Relaxed structures: Pnma Mg2SiO4(100) on Pna21 MgSiN2(120)

2 cells of Mg2SiO4(100) on 1 of MgSiN2(120), with [001] along [001]; the film is strained by +5.0% and +3.9% in the plane and −2.6% along its normal. The learned potential PET-MAD placed the film on the substrate, for up to three pairs of terminations. DFT then relaxed up to 6 Å on each side of the interface, with the rest of the substrate held and the rest of the film rigid, and the same atoms of each slab alone.

The interface (60 Mg, 56 N, 64 O and 44 Si atoms), relaxed in r2SCAN+rVV10:
224
Lattice="4.9739 0 0 0 12.3389 0 0 0 51.2" pbc="T T F"
N 3.157 0.711 6.773
N 2.899 9.668 6.966
N 3.173 3.982 7.136
Mg 4.883 6.845 7.105
Mg 4.889 9.928 7.105
Si 4.661 0.737 7.324
N 2.875 6.804 7.313
Si 4.768 3.778 7.379
N 0.399 2.252 7.743
Mg 2.424 2.225 7.826
N 0.701 5.089 7.833
Mg 2.466 11.441 7.761
Si 2.456 8.383 7.946
Si 2.45 5.313 7.965
N 0.426 11.732 8.045
N 0.693 8.348 8.193
N 3.179 8.498 9.564
N 2.852 5.16 9.683
Si 4.892 8.528 9.739
Mg 4.963 5.429 9.843
Si 4.906 11.593 9.761
N 3.19 11.806 9.821
Mg 4.954 2.258 9.875
N 2.855 2.281 9.992
N 0.39 10.07 10.45
N 0.701 0.533 10.636
Si 2.433 0.73 10.715
Si 2.424 3.819 10.716
Mg 2.477 6.977 10.676
Mg 2.49 10.062 10.675
N 0.393 7.195 10.791
N 0.692 3.832 10.939
N 3.18 4.025 12.262
N 2.87 0.667 12.422
Mg 4.971 0.889 12.532
Si 4.909 4.029 12.485
Si 4.909 7.111 12.48
Mg 4.971 10.129 12.508
N 3.18 7.307 12.585
N 2.87 10.126 12.756
N 0.383 5.571 13.197
Mg 2.485 2.469 13.421
Mg 2.485 5.568 13.445
N 0.694 8.39 13.368
N 0.383 2.691 13.531
Si 2.422 8.586 13.473
Si 2.422 11.668 13.468
N 0.694 11.672 13.691
N 3.18 11.878 15.01
Si 4.909 2.625 15.228
N 2.87 8.52 15.17
Si 4.909 11.882 15.233
N 3.18 2.821 15.333
Mg 4.971 5.643 15.256
Mg 4.971 8.742 15.28
N 2.87 5.64 15.504
N 0.383 1.085 15.945
N 0.694 3.904 16.116
Mg 2.485 1.082 16.193
Si 2.422 4.1 16.221
Si 2.422 7.182 16.216
Mg 2.485 10.322 16.169
N 0.383 10.544 16.279
N 0.694 7.186 16.439
N 3.18 7.391 17.759
N 2.87 4.034 17.918
Mg 4.971 1.157 18.004
Mg 4.971 4.256 18.028
Si 4.909 7.396 17.981
Si 4.909 10.477 17.976
N 3.18 10.674 18.082
N 2.87 1.154 18.252
N 0.383 8.938 18.694
Mg 2.485 5.836 18.917
Mg 2.485 8.935 18.941
N 0.694 11.756 18.864
Si 2.422 2.696 18.964
N 0.383 6.058 19.027
Si 2.422 11.953 18.969
N 0.694 2.7 19.187
N 3.183 2.905 20.512
Si 4.914 2.893 20.724
Si 4.914 6.004 20.726
N 2.872 11.887 20.66
Mg 4.954 12.14 20.75
Mg 4.955 8.981 20.759
N 3.179 6.171 20.86
N 2.858 8.983 21.02
N 0.417 4.444 21.387
N 0.677 7.257 21.645
Mg 2.476 1.337 21.667
Mg 2.511 4.437 21.707
Si 2.392 10.543 21.696
N 0.372 1.587 21.798
Si 2.402 7.452 21.753
N 0.664 10.576 21.811
Mg 0.066 4.484 23.344
N 3.125 10.748 23.258
Si 4.9 10.729 23.356
Si 4.907 1.48 23.525
N 2.826 7.351 23.467
N 3.167 1.701 23.59
Mg 4.926 7.591 23.667
N 3.003 4.5 23.991
N 0.329 12.253 24.139
N 0.693 2.81 24.377
Mg 2.327 9.149 24.398
N 0.327 9.477 24.434
Mg 2.355 12.308 24.383
Si 2.385 2.928 24.47
Si 2.27 6.049 24.472
N 0.63 5.915 24.638
Mg 4.402 4.655 25.737
Mg 4.367 10.674 25.842
O 2.988 2.752 26.128
O 3.035 6.331 26.073
O 3.011 9.055 26.309
O 3.042 12.338 26.279
Si 3.649 1.391 26.932
Si 3.639 7.669 26.937
O 0.254 1.43 27.212
O 0.239 7.627 27.24
O 0.199 4.504 27.462
O 0.286 10.715 27.501
Mg 1.444 2.931 27.948
Mg 1.42 6.114 27.941
Mg 1.508 9.126 27.919
Mg 1.518 12.27 27.957
O 2.822 1.48 28.371
O 2.805 7.548 28.369
O 2.718 4.516 28.789
O 2.771 10.701 28.849
Si 4.351 4.511 28.916
Si 4.404 10.702 28.94
O 0.089 3.201 29.603
O 0.084 5.827 29.596
O 0.118 9.374 29.611
O 0.122 12.024 29.622
Mg 4.047 1.436 30.102
Mg 4.044 7.607 30.089
Mg 1.573 4.521 30.682
Mg 1.599 10.686 30.692
O 2.604 0.127 31.247
O 2.606 2.741 31.244
O 2.604 6.297 31.247
O 2.606 8.91 31.244
Si 1.876 1.435 31.942
Si 1.876 7.605 31.942
O 0.232 1.435 31.982
O 0.232 7.604 31.982
O 0.378 4.52 32.304
O 0.378 10.689 32.304
Mg 3.993 2.977 32.866
Mg 3.991 6.062 32.863
Mg 3.993 9.146 32.866
Mg 3.991 12.231 32.863
O 2.632 1.436 33.425
O 2.632 7.605 33.425
O 2.779 4.52 33.747
O 2.779 10.689 33.747
Si 1.134 4.52 33.787
Si 1.134 10.689 33.787
O 0.405 3.213 34.483
O 0.406 5.826 34.485
O 0.405 9.383 34.483
O 0.406 11.995 34.485
Mg 1.438 1.435 35.059
Mg 1.438 7.604 35.059
Mg 3.926 4.519 35.597
Mg 3.926 10.689 35.597
O 2.893 0.127 36.173
O 2.891 2.742 36.172
O 2.893 6.297 36.173
O 2.891 8.912 36.172
O 0.291 1.435 36.909
Si 3.62 1.435 36.868
O 0.291 7.605 36.909
Si 3.62 7.605 36.868
O 0.145 4.52 37.231
O 0.145 10.689 37.231
Mg 1.504 2.976 37.792
Mg 1.504 6.062 37.79
Mg 1.504 9.146 37.792
Mg 1.504 12.232 37.79
O 2.865 1.435 38.352
O 2.865 7.605 38.352
O 2.718 4.52 38.674
Si 4.363 4.52 38.714
O 2.718 10.689 38.674
Si 4.363 10.689 38.714
O 0.118 3.213 39.41
O 0.117 5.826 39.411
O 0.118 9.382 39.41
O 0.117 11.995 39.411
Mg 4.072 1.436 39.985
Mg 4.072 7.605 39.985
Mg 1.541 4.521 40.564
Mg 1.541 10.69 40.564
O 2.594 0.122 41.065
O 2.595 2.748 41.063
O 2.594 6.292 41.065
O 2.595 8.917 41.063
Si 1.888 1.436 41.737
Si 1.888 7.605 41.737
O 0.258 1.436 41.881
O 0.258 7.606 41.881
O 0.269 4.52 42.177
O 0.269 10.69 42.177
Mg 3.909 3.049 42.75
Mg 3.91 5.995 42.75
Mg 3.909 9.218 42.75
Mg 3.91 12.164 42.75
O 2.664 1.437 43.243
O 2.664 7.606 43.243
O 2.657 4.521 43.454
O 2.657 10.691 43.454
Si 1.055 4.522 43.658
Si 1.055 10.691 43.658
O 0.419 3.166 44.325
O 0.421 5.879 44.324
O 0.419 9.335 44.325
O 0.421 12.049 44.324
Mg 1.16 1.438 44.45
Mg 1.16 7.608 44.45

The strained slab of Pnma Mg2SiO4(100) alone (32 Mg, 64 O and 16 Si atoms), relaxed in r2SCAN+rVV10:
112
Lattice="4.9739 0 0 0 12.3389 0 0 0 32" pbc="T T F"
Mg 3.613 4.518 6.93
Mg 3.613 10.688 6.93
O 2.89 0.082 6.992
O 2.891 2.784 6.992
O 2.89 6.251 6.992
O 2.891 8.954 6.992
Si 3.529 1.433 7.665
Si 3.529 7.602 7.665
O 0.159 1.433 7.862
O 0.159 7.603 7.862
O 0.182 4.518 8.079
O 0.182 10.687 8.079
Mg 1.412 2.898 8.572
Mg 1.412 6.138 8.572
Mg 1.412 9.067 8.572
Mg 1.412 12.308 8.572
O 2.747 1.433 9.147
O 2.747 7.602 9.147
O 2.754 4.518 9.429
O 2.754 10.687 9.429
Si 4.384 4.518 9.59
Si 4.384 10.688 9.59
O 0.112 3.204 10.259
O 0.111 5.832 10.259
O 0.112 9.373 10.259
O 0.111 12.002 10.259
Mg 4.021 1.433 10.767
Mg 4.021 7.603 10.767
Mg 1.587 4.517 11.348
Mg 1.587 10.686 11.348
O 2.602 0.124 11.918
O 2.604 2.738 11.916
O 2.602 6.294 11.918
O 2.604 8.907 11.916
Si 1.875 1.432 12.614
Si 1.875 7.602 12.614
O 0.23 1.432 12.653
O 0.23 7.601 12.653
O 0.377 4.517 12.976
O 0.377 10.686 12.976
Mg 3.991 2.974 13.537
Mg 3.99 6.059 13.535
Mg 3.991 9.143 13.537
Mg 3.99 12.228 13.535
O 2.631 1.433 14.097
O 2.631 7.602 14.097
O 2.777 4.517 14.418
O 2.777 10.686 14.418
Si 1.132 4.517 14.459
Si 1.132 10.686 14.459
O 0.404 3.211 15.155
O 0.404 5.823 15.157
O 0.404 9.38 15.155
O 0.404 11.992 15.157
Mg 1.437 1.432 15.731
Mg 1.437 7.601 15.731
Mg 3.924 4.516 16.269
Mg 3.924 10.686 16.269
O 2.891 0.124 16.845
O 2.889 2.739 16.844
O 2.891 6.294 16.845
O 2.889 8.909 16.844
Si 3.618 1.432 17.54
Si 3.618 7.602 17.54
O 0.29 1.432 17.581
O 0.29 7.602 17.581
O 0.144 4.517 17.902
O 0.144 10.686 17.902
Mg 1.502 2.973 18.463
Mg 1.503 6.059 18.462
Mg 1.502 9.143 18.463
Mg 1.503 12.229 18.462
O 2.863 1.432 19.023
O 2.863 7.602 19.023
O 2.717 4.517 19.346
O 2.717 10.686 19.346
Si 4.362 4.517 19.386
Si 4.362 10.686 19.386
O 0.116 3.21 20.082
O 0.116 5.823 20.083
O 0.116 9.379 20.082
O 0.116 11.992 20.083
Mg 4.07 1.433 20.657
Mg 4.07 7.603 20.657
Mg 1.539 4.518 21.236
Mg 1.539 10.687 21.236
O 2.593 0.119 21.736
O 2.594 2.745 21.735
O 2.593 6.289 21.736
O 2.594 8.914 21.735
Si 1.886 1.433 22.409
Si 1.886 7.602 22.409
O 0.257 1.433 22.553
O 0.257 7.603 22.553
O 0.267 4.517 22.849
O 0.267 10.687 22.849
Mg 3.908 3.046 23.421
Mg 3.909 5.992 23.421
Mg 3.908 9.215 23.421
Mg 3.909 12.161 23.421
O 2.662 1.434 23.915
O 2.662 7.603 23.915
O 2.655 4.518 24.126
O 2.655 10.688 24.126
Si 1.053 4.519 24.33
Si 1.053 10.688 24.33
O 0.417 3.163 24.997
O 0.419 5.876 24.995
O 0.417 9.332 24.997
O 0.419 12.046 24.995
Mg 1.159 1.435 25.121
Mg 1.159 7.605 25.121
